Relaxed structures from a DFT study of Pb at the Σ7 (321)[-111] symmetric tilt grain boundary in fcc Au

They can include metastable forms and reference structures, such as a clean host or a free molecule. Learned potentials proposed many of the starting structures, and made any amorphous part.

A slab (Au131Pb), relaxed in r2SCAN with the first 18 atoms held:
132
Lattice="9.5251 -4.4549 0 2.3813 8.9099 0 0 0 36.47" pbc="T T F"
Au 7.639 -0.264 16.785
Au 5.258 4.191 16.785
Au 2.877 8.646 16.785
Au 10.143 -1.607 17.227
Au 7.762 2.848 17.227
Au 5.381 7.303 17.227
Au 2.788 1.154 17.635
Au 9.932 1.154 17.635
Au 7.551 5.609 17.635
Au 8.763 -3.309 18.842
Au 6.381 1.146 18.842
Au 4 5.601 18.842
Au 6.585 -1.618 19.24
Au 4.204 2.837 19.24
Au 11.348 2.837 19.24
Au 4.077 -0.269 19.674
Au 1.695 4.186 19.674
Au 8.839 4.186 19.674
Au 7.941 -1.026 6.512
Au 5.561 3.428 6.514
Au 3.179 7.882 6.511
Au 0.7 1.768 6.872
Au 7.845 1.768 6.869
Au 5.464 6.224 6.87
Au 3.116 0.188 7.272
Au 10.26 0.189 7.269
Au 7.881 4.644 7.266
Au 5.442 -1.444 7.709
Au 3.061 3.011 7.709
Au 10.205 3.011 7.707
Au 7.754 -3.104 8.352
Au 5.373 1.35 8.352
Au 2.991 5.806 8.352
Au 0.571 -0.122 9.11
Au 7.715 -0.122 9.111
Au 5.334 4.333 9.111
Au 10.114 -1.696 9.566
Au 7.734 2.759 9.564
Au 5.353 7.213 9.566
Au 2.983 1.169 10.072
Au 10.126 1.168 10.071
Au 7.746 5.623 10.069
Au 5.326 -0.449 10.629
Au 2.944 4.006 10.628
Au 10.088 4.005 10.627
Au 7.732 -2.058 11.2
Au 5.351 2.397 11.198
Au 2.969 6.851 11.198
Au 0.595 0.821 11.78
Au 7.74 0.822 11.781
Au 5.358 5.276 11.781
Au 2.968 -0.774 12.301
Au 10.113 -0.774 12.302
Au 7.731 3.681 12.301
Au 5.348 -2.351 12.824
Au 2.967 2.104 12.825
Au 10.111 2.104 12.825
Au 5.362 0.515 13.397
Au 2.981 4.97 13.397
Au 10.125 4.969 13.396
Au 7.734 -1.11 13.971
Au 5.355 3.345 13.971
Au 2.971 7.8 13.97
Au 0.579 1.742 14.545
Au 7.723 1.742 14.546
Au 5.342 6.197 14.545
Au 2.966 0.194 14.99
Au 10.112 0.194 14.991
Au 7.73 4.65 14.991
Au 5.344 -1.372 15.585
Au 2.963 3.082 15.583
Au 10.106 3.083 15.586
Au 7.714 -3.044 16.235
Au 5.33 1.411 16.236
Au 2.951 5.866 16.237
Au 8.913 1.41 20.248
Au 1.771 1.412 20.252
Au 6.536 5.867 20.251
Au 8.925 -1.373 20.889
Au 6.542 3.082 20.884
Au 4.16 7.537 20.882
Au 6.546 0.189 21.482
Au 4.162 4.641 21.48
Au 11.307 4.641 21.479
Au 6.542 -2.715 21.924
Au 4.162 1.741 21.926
Au 1.778 6.192 21.92
Au 4.163 -1.106 22.497
Au 8.929 3.342 22.498
Au 1.786 3.351 22.503
Au 1.795 0.512 23.074
Au 8.945 0.513 23.081
Au 6.552 4.963 23.076
Au 8.921 -2.356 23.647
Au 4.157 6.552 23.643
Au 6.547 2.1 23.652
Au 6.543 -0.775 24.169
Au 4.16 3.677 24.172
Au 11.305 3.671 24.163
Au 4.171 0.822 24.691
Au 1.796 5.267 24.718
Au 8.924 5.267 24.682
Au 1.776 2.396 25.276
Au 8.928 2.393 25.28
Au 6.544 6.844 25.265
Au 1.755 -0.446 25.841
Au 8.926 -0.447 25.847
Au 6.516 4 25.855
Au 8.941 -3.295 26.39
Au 6.564 1.164 26.414
Au 4.173 5.623 26.401
Au 6.561 -1.692 26.888
Au 4.165 2.751 26.901
Au 11.32 2.754 26.899
Au 4.149 -0.133 27.343
Au 8.917 4.35 27.357
Au 1.789 4.285 27.458
Au 8.984 1.372 28.105
Au 6.561 5.805 28.131
Au 1.843 1.416 28.152
Au 4.288 7.495 28.746
Au 9.051 -1.425 28.752
Au 6.676 3.03 28.776
Au 9.118 -4.239 29.196
Au 6.745 0.197 29.21
Au 4.249 4.613 29.174
Au 6.684 -2.671 29.583
Au 4.331 1.772 29.597
Au 1.931 6.251 29.602
Au 4.411 -1.006 29.945
Au 9.188 3.445 29.956
Pb 1.94 3.385 30.448

A slab (Au131Pb), relaxed in r2SCAN with the first 18 atoms held:
132
Lattice="9.5251 -4.4549 0 2.3813 8.9099 0 0 0 36.47" pbc="T T F"
Au 7.639 -0.264 16.785
Au 5.258 4.191 16.785
Au 2.877 8.646 16.785
Au 10.143 -1.607 17.227
Au 7.762 2.848 17.227
Au 5.381 7.303 17.227
Au 2.788 1.154 17.635
Au 9.932 1.154 17.635
Au 7.551 5.609 17.635
Au 8.763 -3.309 18.842
Au 6.381 1.146 18.842
Au 4 5.601 18.842
Au 6.585 -1.618 19.24
Au 4.204 2.837 19.24
Au 11.348 2.837 19.24
Au 4.077 -0.269 19.674
Au 1.695 4.186 19.674
Au 8.839 4.186 19.674
Au 7.933 -1.031 6.509
Au 5.552 3.426 6.512
Au 3.17 7.882 6.512
Au 0.692 1.766 6.864
Au 7.835 1.766 6.869
Au 5.455 6.221 6.868
Au 3.109 0.187 7.265
Au 10.251 0.185 7.27
Au 7.872 4.641 7.264
Au 5.434 -1.446 7.704
Au 3.053 3.008 7.705
Au 10.196 3.008 7.709
Au 7.746 -3.107 8.35
Au 5.364 1.349 8.353
Au 2.984 5.803 8.351
Au 0.565 -0.122 9.11
Au 7.708 -0.123 9.109
Au 5.326 4.332 9.111
Au 10.109 -1.699 9.565
Au 7.727 2.757 9.565
Au 5.346 7.212 9.564
Au 2.977 1.167 10.07
Au 10.12 1.166 10.071
Au 7.739 5.621 10.068
Au 5.32 -0.452 10.627
Au 2.938 4.003 10.628
Au 10.082 4.005 10.628
Au 7.727 -2.059 11.196
Au 5.346 2.396 11.199
Au 2.964 6.85 11.197
Au 0.59 0.82 11.78
Au 7.734 0.82 11.78
Au 5.354 5.276 11.78
Au 2.964 -0.775 12.3
Au 10.108 -0.775 12.301
Au 7.727 3.679 12.302
Au 5.345 -2.353 12.823
Au 2.963 2.102 12.825
Au 10.107 2.103 12.824
Au 5.359 0.513 13.396
Au 2.978 4.968 13.395
Au 10.122 4.969 13.396
Au 7.732 -1.112 13.97
Au 5.352 3.344 13.971
Au 2.97 7.798 13.969
Au 0.578 1.742 14.543
Au 7.721 1.739 14.546
Au 5.341 6.195 14.544
Au 2.965 0.193 14.991
Au 10.11 0.194 14.99
Au 7.729 4.649 14.991
Au 5.343 -1.372 15.585
Au 2.961 3.082 15.584
Au 10.107 3.082 15.583
Au 7.713 -3.045 16.238
Au 5.331 1.412 16.238
Au 2.95 5.865 16.236
Au 1.767 1.408 20.245
Au 6.533 5.864 20.248
Au 8.916 1.411 20.252
Au 8.924 -1.372 20.887
Au 6.543 3.082 20.887
Au 4.16 7.535 20.891
Au 6.546 0.189 21.481
Au 4.162 4.645 21.481
Au 11.307 4.639 21.484
Au 6.544 -2.716 21.92
Au 4.157 1.742 21.918
Au 1.778 6.197 21.926
Au 4.165 -1.113 22.494
Au 1.788 3.345 22.497
Au 8.936 3.346 22.498
Au 1.789 0.513 23.075
Au 8.941 0.514 23.085
Au 6.556 4.966 23.076
Au 8.928 -2.355 23.644
Au 6.547 2.103 23.643
Au 4.156 6.552 23.656
Au 6.544 -0.778 24.167
Au 4.16 3.682 24.172
Au 11.307 3.67 24.199
Au 4.167 0.817 24.666
Au 1.792 5.279 24.695
Au 8.939 5.273 24.681
Au 1.78 2.4 25.279
Au 8.953 2.395 25.286
Au 6.54 6.841 25.268
Au 1.745 -0.47 25.84
Au 6.528 3.999 25.841
Au 8.913 -0.441 25.853
Au 8.948 -3.289 26.397
Au 6.587 1.17 26.381
Au 4.17 5.615 26.424
Au 6.561 -1.688 26.89
Au 4.161 2.743 26.886
Au 11.321 2.742 27.039
Au 4.162 -0.124 27.322
Au 8.929 4.352 27.347
Au 1.772 4.365 27.381
Au 1.824 1.314 28.087
Au 6.574 5.822 28.1
Au 9.022 1.408 28.206
Au 6.666 3.001 28.709
Au 9.047 -1.364 28.76
Au 4.151 7.415 28.807
Au 9.051 -4.147 29.225
Au 6.688 0.215 29.179
Au 4.357 4.593 29.192
Au 6.656 -2.582 29.606
Au 4.308 1.755 29.591
Au 4.309 -1.011 29.924
Au 2.028 3.35 29.952
Au 9.063 3.586 29.991
Pb 1.883 6.275 30.244

A slab (Au132Pb), relaxed in r2SCAN with the first 18 atoms held:
133
Lattice="9.5251 -4.4549 0 2.3813 8.9099 0 0 0 36.47" pbc="T T F"
Au 7.639 -0.264 16.785
Au 5.258 4.191 16.785
Au 2.877 8.646 16.785
Au 10.143 -1.607 17.227
Au 7.762 2.848 17.227
Au 5.381 7.303 17.227
Au 2.788 1.154 17.635
Au 9.932 1.154 17.635
Au 7.551 5.609 17.635
Au 8.763 -3.309 18.842
Au 6.381 1.146 18.842
Au 4 5.601 18.842
Au 6.585 -1.618 19.24
Au 4.204 2.837 19.24
Au 11.348 2.837 19.24
Au 4.077 -0.269 19.674
Au 1.695 4.186 19.674
Au 8.839 4.186 19.674
Pb 10.325 2.139 5.224
Au 3.099 7.828 6.429
Au 7.946 -0.971 6.498
Au 5.567 3.465 6.477
Au 7.852 1.833 6.748
Au 5.444 6.237 6.847
Au 0.676 1.717 6.863
Au 10.336 0.111 7.215
Au 7.885 4.704 7.233
Au 3.055 0.149 7.269
Au 5.431 -1.409 7.665
Au 3.088 2.964 7.678
Au 10.153 3.111 7.92
Au 5.387 1.351 8.289
Au 7.74 -2.999 8.391
Au 2.988 5.801 8.381
Au 0.596 -0.104 9.103
Au 7.702 -0.082 9.105
Au 5.326 4.319 9.094
Au 10.109 -1.689 9.557
Au 7.711 2.758 9.557
Au 5.344 7.2 9.556
Au 2.985 1.169 10.057
Au 10.111 1.153 10.072
Au 7.729 5.621 10.062
Au 5.308 -0.449 10.612
Au 2.939 3.995 10.625
Au 10.088 4.03 10.657
Au 7.718 -2.042 11.209
Au 5.343 2.392 11.188
Au 2.956 6.856 11.187
Au 0.588 0.827 11.793
Au 7.727 0.824 11.79
Au 5.349 5.274 11.771
Au 2.957 -0.775 12.294
Au 10.107 -0.772 12.3
Au 7.718 3.681 12.302
Au 5.337 -2.349 12.818
Au 2.961 2.1 12.818
Au 10.104 2.107 12.83
Au 5.353 0.517 13.391
Au 2.974 4.975 13.391
Au 10.115 4.975 13.407
Au 7.729 -1.104 13.976
Au 5.344 3.348 13.969
Au 2.967 7.801 13.97
Au 7.718 1.749 14.549
Au 5.335 6.2 14.542
Au 0.577 1.746 14.554
Au 2.964 0.194 14.99
Au 10.106 0.196 14.991
Au 7.721 4.652 14.991
Au 5.339 -1.37 15.581
Au 2.96 3.085 15.579
Au 10.105 3.088 15.589
Au 7.708 -3.042 16.235
Au 5.328 1.412 16.235
Au 2.948 5.865 16.236
Au 1.771 1.409 20.247
Au 8.915 1.409 20.246
Au 6.534 5.865 20.249
Au 8.924 -1.376 20.887
Au 6.544 3.08 20.887
Au 4.162 7.534 20.887
Au 6.544 0.184 21.481
Au 4.162 4.639 21.482
Au 11.306 4.639 21.482
Au 6.54 -2.719 21.927
Au 4.158 1.735 21.924
Au 1.778 6.191 21.927
Au 4.166 -1.114 22.501
Au 1.785 3.342 22.499
Au 8.929 3.341 22.501
Au 1.792 0.51 23.079
Au 8.936 0.51 23.077
Au 6.555 4.965 23.078
Au 8.922 -2.357 23.647
Au 6.539 2.098 23.646
Au 4.159 6.553 23.648
Au 6.54 -0.779 24.172
Au 4.158 3.675 24.172
Au 11.303 3.675 24.172
Au 4.167 0.816 24.691
Au 1.786 5.271 24.692
Au 8.929 5.271 24.692
Au 1.777 2.392 25.275
Au 8.92 2.392 25.274
Au 6.54 6.847 25.276
Au 1.752 -0.455 25.845
Au 8.894 -0.454 25.843
Au 6.513 4.001 25.844
Au 8.933 -3.29 26.402
Au 6.55 1.164 26.403
Au 4.17 5.619 26.404
Au 6.54 -1.7 26.908
Au 4.157 2.754 26.909
Au 11.301 2.755 26.907
Au 4.138 -0.126 27.363
Au 1.756 4.33 27.362
Au 8.9 4.331 27.362
Au 1.795 1.345 28.122
Au 8.937 1.346 28.121
Au 6.557 5.801 28.122
Au 9.007 -1.449 28.764
Au 6.625 3.007 28.764
Au 4.245 7.461 28.766
Au 6.68 0.184 29.205
Au 4.301 4.639 29.207
Au 11.443 4.64 29.204
Au 6.646 -2.69 29.606
Au 4.265 1.763 29.606
Au 1.884 6.219 29.601
Au 4.362 -1.032 29.963
Au 1.981 3.423 29.959
Au 9.124 3.425 29.959

A slab (Au131Pb), relaxed in r2SCAN with the first 18 atoms held:
132
Lattice="9.5251 -4.4549 0 2.3813 8.9099 0 0 0 36.47" pbc="T T F"
Au 7.639 -0.264 16.785
Au 5.258 4.191 16.785
Au 2.877 8.646 16.785
Au 10.143 -1.607 17.227
Au 7.762 2.848 17.227
Au 5.381 7.303 17.227
Au 2.788 1.154 17.635
Au 9.932 1.154 17.635
Au 7.551 5.609 17.635
Au 8.763 -3.309 18.842
Au 6.381 1.146 18.842
Au 4 5.601 18.842
Au 6.585 -1.618 19.24
Au 4.204 2.837 19.24
Au 11.348 2.837 19.24
Au 4.077 -0.269 19.674
Au 1.695 4.186 19.674
Au 8.839 4.186 19.674
Au 7.926 -1.024 6.512
Au 5.548 3.429 6.513
Au 3.165 7.888 6.512
Au 0.687 1.772 6.867
Au 7.831 1.771 6.867
Au 5.448 6.226 6.872
Au 3.102 0.192 7.271
Au 10.246 0.192 7.267
Au 7.866 4.646 7.27
Au 5.428 -1.442 7.708
Au 3.048 3.014 7.708
Au 10.191 3.013 7.709
Au 7.742 -3.102 8.352
Au 5.361 1.352 8.351
Au 2.978 5.809 8.351
Au 0.56 -0.117 9.11
Au 7.705 -0.118 9.11
Au 5.322 4.337 9.11
Au 10.105 -1.693 9.564
Au 7.723 2.761 9.565
Au 5.343 7.216 9.566
Au 2.974 1.171 10.072
Au 10.117 1.171 10.07
Au 7.736 5.625 10.071
Au 5.317 -0.446 10.63
Au 2.936 4.008 10.628
Au 10.079 4.008 10.629
Au 7.724 -2.056 11.198
Au 5.343 2.399 11.198
Au 2.962 6.855 11.197
Au 0.588 0.824 11.779
Au 7.732 0.824 11.78
Au 5.351 5.278 11.781
Au 2.962 -0.773 12.3
Au 10.105 -0.772 12.3
Au 7.725 3.683 12.302
Au 5.342 -2.349 12.825
Au 2.962 2.106 12.825
Au 10.105 2.105 12.825
Au 5.357 0.517 13.398
Au 2.975 4.972 13.396
Au 10.12 4.971 13.395
Au 7.73 -1.108 13.97
Au 5.351 3.347 13.972
Au 2.968 7.802 13.97
Au 0.576 1.743 14.545
Au 7.72 1.744 14.545
Au 5.338 6.198 14.545
Au 2.963 0.195 14.99
Au 10.108 0.195 14.991
Au 7.728 4.651 14.992
Au 5.341 -1.371 15.584
Au 2.961 3.083 15.582
Au 10.105 3.084 15.585
Au 7.713 -3.044 16.234
Au 5.329 1.411 16.238
Au 2.949 5.866 16.238
Au 8.917 1.41 20.249
Au 6.531 5.864 20.249
Au 1.772 1.41 20.253
Au 8.926 -1.377 20.887
Au 6.544 3.081 20.886
Au 4.163 7.537 20.887
Au 6.544 0.187 21.477
Au 4.163 4.64 21.483
Au 11.311 4.641 21.483
Au 6.543 -2.721 21.92
Au 4.162 1.742 21.926
Au 1.782 6.196 21.921
Au 4.169 -1.108 22.492
Au 1.789 3.344 22.498
Au 8.932 3.345 22.499
Au 1.799 0.512 23.081
Au 8.939 0.51 23.069
Au 6.552 4.964 23.078
Au 6.543 2.096 23.641
Au 4.163 6.554 23.649
Au 8.933 -2.356 23.654
Au 6.544 -0.781 24.161
Au 4.158 3.676 24.188
Au 11.31 3.683 24.177
Au 4.178 0.823 24.693
Au 1.797 5.277 24.675
Au 8.935 5.27 24.681
Au 1.808 2.39 25.278
Au 8.929 2.386 25.269
Au 6.535 6.84 25.259
Au 8.91 -0.453 25.832
Au 6.509 3.97 25.835
Au 1.768 -0.456 25.853
Au 8.969 -3.277 26.414
Au 6.562 1.151 26.407
Au 4.166 5.598 26.446
Au 6.556 -1.711 26.878
Au 11.318 2.763 26.901
Au 4.186 2.785 26.988
Au 4.17 -0.139 27.344
Au 8.922 4.335 27.337
Au 1.777 4.356 27.34
Au 6.525 5.729 28.047
Au 1.86 1.401 28.135
Au 8.963 1.361 28.109
Au 4.273 7.479 28.729
Au 9.152 -1.413 28.772
Au 6.63 2.977 28.791
Au 9.119 -4.248 29.203
Au 6.752 0.13 29.212
Au 6.775 -2.679 29.573
Au 4.347 1.608 29.611
Au 1.903 6.273 29.602
Au 4.43 -1.183 29.929
Au 9.138 3.459 29.939
Au 2.388 3.554 29.867
Pb 4.814 4.934 30.277
